Relaxed crystal structures

Gd2C (R-3m), relaxed in r2SCAN+rVV10:
{"group": "R-3m", "cell": {"a": 3.636, "c": 18.216}, "sites": [["Gd", "6c", 0, 0, 0.2596], ["C", "3a", 0, 0, 0]]}

NiCrTe4 (P2/m), relaxed in r2SCAN+rVV10:
{"group": "P2/m", "cell": {"a": 5.668, "b": 3.905, "c": 6.679, "beta": 89.52}, "sites": [["Ni", "1a", 0, 0, 0], ["Cr", "1f", 0, 0.5, 0.5], ["Te", "2m", 0.2632, 0, 0.6664], ["Te", "2n", 0.2311, 0.5, 0.1489]]}
